Relaxed surfaces of Gd2O3 (Ia-3)

Miller indices refer to the conventional cell with roughly a = 10.8 Å. A slab's termination, or an adsorbate's site, needn't be the most stable one. Unless it was free, the lattice is the bulk crystal's, which may come from another functional.

A (111) slab (64 Gd and 96 O atoms), relaxed in r2SCAN:
160
Lattice="15.2749 0 0 7.6374 13.2284 0 0 0 26.8635" pbc="T T F"
O 15.289 2.138 7.782
O 9.481 12.147 7.782
O 21.054 12.172 7.782
O 3.898 1.994 8.102
O 11.599 2.379 8.102
O 7.415 8.856 8.102
O 7.451 2.267 8.251
O 9.586 5.32 8.251
O 13.209 5.305 8.279
O 5.875 5.643 8.251
O 19.351 8.787 8.28
O 13.264 12.365 8.279
Gd 0 0 8.513
Gd 9.556 3.067 8.599
Gd 5.515 3.419 8.599
Gd 7.84 6.743 8.599
Gd 11.799 0.185 8.669
Gd 1.899 2.918 8.669
Gd 9.215 10.125 8.668
Gd 7.54 0.079 8.847
Gd 13.602 3.167 8.833
Gd 11.436 6.491 8.847
Gd 3.935 6.658 8.847
Gd 21.006 10.196 8.834
Gd 11.216 13.093 8.833
Gd 14.961 6.433 9.09
Gd 17.498 9.74 9.089
Gd 13.365 10.284 9.09
O 16.981 7.479 9.233
O 13.26 8.011 9.233
O 15.582 10.968 9.233
O 9.661 0.782 9.47
O 3.484 4.471 9.469
O 9.767 7.975 9.469
O 15.631 4.35 9.638
O 11.226 10.745 9.638
O 18.967 11.361 9.638
O 13.471 0.956 9.842
O 1.731 1.085 9.842
O 7.712 11.188 9.842
O 5.879 3.305 10.805
O 9.473 3.439 10.805
O 7.56 6.484 10.805
O 7.306 0.069 11.054
O 11.562 6.293 11.054
O 4.044 6.866 11.054
O 13.218 3.582 11.191
O 20.838 9.656 11.192
O 11.768 13.218 11.192
O 14.995 6.665 11.311
O 17.281 9.653 11.311
O 13.549 10.138 11.311
Gd 9.319 1.234 11.669
Gd 4.047 4.541 11.669
Gd 17.166 7.39 11.694
Gd 9.547 7.453 11.669
Gd 13.091 7.895 11.694
Gd 15.567 11.172 11.694
Gd 7.637 4.409 11.869
Gd 15.252 4.357 11.882
Gd 19.15 11.03 11.882
Gd 11.422 11.07 11.882
Gd 2.139 0.938 12.044
Gd 13.394 1.383 12.044
Gd 7.38 10.907 12.044
Gd 5.685 1.377 12.06
Gd 11.239 4.235 12.06
Gd 5.987 7.616 12.06
O 15.514 2.162 12.431
O 9.39 11.94 12.431
O 20.92 12.355 12.431
O 17.329 5.243 12.573
O 11.151 8.828 12.573
O 17.344 12.386 12.573
O 11.23 1.963 12.664
O 3.722 2.522 12.664
O 7.96 8.744 12.665
O 7.714 2.348 12.945
O 5.814 5.374 12.944
O 9.384 5.507 12.944
O 13.528 7.722 13.919
O 17.098 7.855 13.919
O 15.198 10.88 13.919
O 14.952 4.485 14.199
O 19.19 10.707 14.199
O 11.682 11.265 14.199
O 5.568 0.843 14.29
O 11.761 4.401 14.29
O 5.583 7.985 14.29
O 1.992 0.874 14.433
O 13.522 1.288 14.433
O 7.398 11.066 14.432
Gd 15.532 2.321 14.82
Gd 16.925 5.612 14.803
Gd 11.673 8.993 14.803
Gd 9.519 11.845 14.819
Gd 17.227 11.851 14.803
Gd 20.773 12.291 14.819
Gd 3.762 2.198 14.982
Gd 11.49 2.159 14.982
Gd 15.275 8.819 14.994
Gd 7.661 8.871 14.982
Gd 7.345 2.057 15.169
Gd 9.821 5.333 15.169
Gd 5.746 5.839 15.169
Gd 13.365 5.775 15.195
Gd 18.866 8.687 15.194
Gd 13.594 11.994 15.194
O 9.363 3.09 15.552
O 5.631 3.575 15.552
O 7.917 6.564 15.552
O 11.144 0.01 15.672
O 2.074 3.572 15.672
O 9.694 9.646 15.672
O 18.869 6.362 15.809
O 11.35 6.935 15.81
O 15.606 13.159 15.809
O 15.353 6.744 16.059
O 13.44 9.789 16.059
O 17.033 9.923 16.058
O 15.201 2.041 17.021
O 21.182 12.144 17.021
O 9.442 12.272 17.021
O 3.945 1.867 17.226
O 11.686 2.483 17.226
O 7.282 8.879 17.225
O 13.145 5.253 17.395
O 19.428 8.757 17.395
O 13.252 12.446 17.394
O 7.331 2.261 17.63
O 9.652 5.218 17.631
O 5.931 5.749 17.631
Gd 9.547 2.945 17.774
Gd 5.414 3.488 17.774
Gd 7.952 6.796 17.774
Gd 11.696 0.135 18.03
Gd 1.907 3.032 18.03
Gd 18.977 6.57 18.017
Gd 11.476 6.738 18.017
Gd 9.31 10.061 18.03
Gd 15.372 13.149 18.016
Gd 13.698 3.103 18.195
Gd 21.014 10.31 18.195
Gd 11.114 13.043 18.194
Gd 15.072 6.486 18.264
Gd 17.397 9.809 18.264
Gd 13.356 10.161 18.264
Gd 0 0 18.351
O 9.648 0.864 18.584
O 3.562 4.441 18.584
O 17.038 7.586 18.613
O 9.703 7.924 18.584
O 13.326 7.909 18.613
O 15.461 10.961 18.612
O 15.497 4.373 18.761
O 11.314 10.85 18.762
O 19.015 11.234 18.762
O 1.858 1.056 19.081
O 13.432 1.081 19.082
O 7.623 11.091 19.082
